Relaxed crystal structures

La5Mn5O16 (P1), relaxed in r2SCAN:
{"group": "P1", "cell": {"a": 7.787, "b": 9.431, "c": 14.436, "alpha": 90.1, "beta": 105.32, "gamma": 114.04}, "sites": [["La", "1a", 0, 0, 0], ["La", "1a", 0.0102, 0.5117, 0.5061], ["La", "1a", 0.1234, 0.8584, 0.375], ["La", "1a", 0.1444, 0.3861, 0.8704], ["La", "1a", 0.2747, 0.2641, 0.258], ["La", "1a", 0.3939, 0.1173, 0.6299], ["La", "1a", 0.3984, 0.6199, 0.131], ["La", "1a", 0.5006, 0.9939, 0.9981], ["La", "1a", 0.5171, 0.5038, 0.4975], ["La", "1a", 0.6403, 0.3749, 0.8737], ["La", "1a", 0.6492, 0.8587, 0.3746], ["La", "1a", 0.7519, 0.2697, 0.2575], ["La", "1a", 0.7645, 0.7516, 0.755], ["La", "1a", 0.8852, 0.6242, 0.1314], ["La", "1a", 0.8958, 0.1269, 0.6259], ["Mn", "1a", 0.0752, 0.1884, 0.4397], ["Mn", "1a", 0.076, 0.6874, 0.94], ["Mn", "1a", 0.2004, 0.0614, 0.814], ["Mn", "1a", 0.2002, 0.563, 0.3145], ["Mn", "1a", 0.3261, 0.4429, 0.6872], ["Mn", "1a", 0.3267, 0.9387, 0.1892], ["Mn", "1a", 0.444, 0.3093, 0.0618], ["Mn", "1a", 0.4514, 0.8125, 0.5664], ["Mn", "1a", 0.573, 0.6892, 0.9376], ["Mn", "1a", 0.5749, 0.1833, 0.4408], ["Mn", "1a", 0.6962, 0.0591, 0.8143], ["Mn", "1a", 0.827, 0.9438, 0.1896], ["Mn", "1a", 0.828, 0.44, 0.691], ["Mn", "1a", 0.9482, 0.3116, 0.0642], ["Mn", "1a", 0.9589, 0.8152, 0.5691], ["O", "1a", 0.0385, 0.9267, 0.6966], ["O", "1a", 0.0707, 0.4381, 0.683], ["O", "1a", 0.059, 0.0196, 0.5206], ["O", "1a", 0.0629, 0.9101, 0.192], ["O", "1a", 0.0886, 0.3582, 0.3599], ["O", "1a", 0.0965, 0.4622, 0.1806], ["O", "1a", 0.2023, 0.7862, 0.0755], ["O", "1a", 0.162, 0.8969, 0.8978], ["O", "1a", 0.196, 0.3249, 0.045], ["O", "1a", 0.2007, 0.8043, 0.5708], ["O", "1a", 0.2325, 0.2369, 0.7365], ["O", "1a", 0.1993, 0.3399, 0.5537], ["O", "1a", 0.3036, 0.6629, 0.447], ["O", "1a", 0.3374, 0.2156, 0.4359], ["O", "1a", 0.3127, 0.7677, 0.2685], ["O", "1a", 0.3404, 0.1061, 0.1055], ["O", "1a", 0.3208, 0.6671, 0.9504], ["O", "1a", 0.3469, 0.2154, 0.928], ["O", "1a", 0.4556, 0.5372, 0.823], ["O", "1a", 0.4321, 0.5449, 0.3263], ["O", "1a", 0.4424, 0.6377, 0.634], ["O", "1a", 0.4542, 0.0814, 0.806], ["O", "1a", 0.4618, 0.9821, 0.4852], ["O", "1a", 0.4489, 0.0915, 0.3047], ["O", "1a", 0.5386, 0.4063, 0.1856], ["O", "1a", 0.5505, 0.5149, 0.0179], ["O", "1a", 0.5923, 0.9751, 0.1846], ["O", "1a", 0.5647, 0.4133, 0.6909], ["O", "1a", 0.606, 0.9658, 0.68], ["O", "1a", 0.6305, 0.8666, 0.8684], ["O", "1a", 0.6917, 0.2819, 0.5734], ["O", "1a", 0.6796, 0.374, 0.3983], ["O", "1a", 0.7018, 0.829, 0.5499], ["O", "1a", 0.696, 0.2963, 0.0777], ["O", "1a", 0.7274, 0.7539, 0.234], ["O", "1a", 0.7012, 0.841, 0.0571], ["O", "1a", 0.7986, 0.1628, 0.9493], ["O", "1a", 0.7966, 0.2663, 0.7684], ["O", "1a", 0.8344, 0.7058, 0.9416], ["O", "1a", 0.8088, 0.1517, 0.4435], ["O", "1a", 0.8453, 0.6088, 0.6126], ["O", "1a", 0.8545, 0.7161, 0.4447], ["O", "1a", 0.9538, 0.0367, 0.324], ["O", "1a", 0.9439, 0.144, 0.1434], ["O", "1a", 0.9669, 0.5807, 0.3004], ["O", "1a", 0.9579, 0.0648, 0.8279], ["O", "1a", 0.9314, 0.5736, 0.8118], ["O", "1a", 0.9706, 0.4815, 0.9891]]}

CoMnO3 (R-3), relaxed in r2SCAN:
{"group": "R-3", "cell": {"a": 4.903, "c": 13.641}, "sites": [["Co", "6c", 0, 0, 0.1414], ["Mn", "6c", 0, 0, 0.3434], ["O", "18f", 0.0169, 0.3688, 0.922]]}

DyMnO3 (P63cm), relaxed in r2SCAN:
{"group": "P6_3cm", "cell": {"a": 6.111, "c": 11.433}, "sites": [["Dy", "2a", 0, 0, 0], ["Dy", "4b", "1/3", "2/3", 0.0464], ["Mn", "6c", 0.3338, 0, 0.2767], ["O", "2a", 0, 0, 0.2995], ["O", "4b", "1/3", "2/3", 0.2573], ["O", "6c", 0.3054, 0, 0.1139], ["O", "6c", 0.3605, 0, 0.4392]]}

CoMnO3 (R-3), relaxed in r2SCAN+U:
{"group": "R-3", "cell": {"a": 4.942, "c": 13.746}, "sites": [["Co", "6c", 0, 0, 0.139], ["Mn", "6c", 0, 0, 0.3421], ["O", "18f", 0.0167, 0.3729, 0.9229]]}

ZnMnO3 (R-3), relaxed in r2SCAN:
{"group": "R-3", "cell": {"a": 4.947, "c": 13.758}, "sites": [["Zn", "6c", 0, 0, 0.1342], ["Mn", "6c", 0, 0, 0.3409], ["O", "18f", 0.0263, 0.3186, 0.2564]]}

NaMn7O12 (Im-3), relaxed in r2SCAN:
{"group": "Im-3", "cell": {"a": 7.293}, "sites": [["Na", "2a", 0, 0, 0], ["Mn", "6b", 0, 0.5, 0.5], ["Mn", "8c", 0.25, 0.25, 0.25], ["O", "24g", 0, 0.1828, 0.3115]]}

MnInO3 (P63/mmc), relaxed in r2SCAN:
{"group": "P6_3/mmc", "cell": {"a": 3.383, "c": 11.638}, "sites": [["Mn", "2c", "1/3", "2/3", 0.25], ["In", "2a", 0, 0, 0], ["O", "2b", 0, 0, 0.25], ["O", "4f", "1/3", "2/3", 0.0859]]}

MnInO3 (P63cm), relaxed in r2SCAN:
{"group": "P6_3cm", "cell": {"a": 5.879, "c": 11.517}, "sites": [["In", "2a", 0, 0, 0], ["In", "4b", "1/3", "2/3", 0.0333], ["Mn", "6c", 0.3348, 0, 0.2712], ["O", "2a", 0, 0, 0.2946], ["O", "4b", "1/3", "2/3", 0.2571], ["O", "6c", 0.312, 0, 0.1067], ["O", "6c", 0.3564, 0, 0.4352]]}
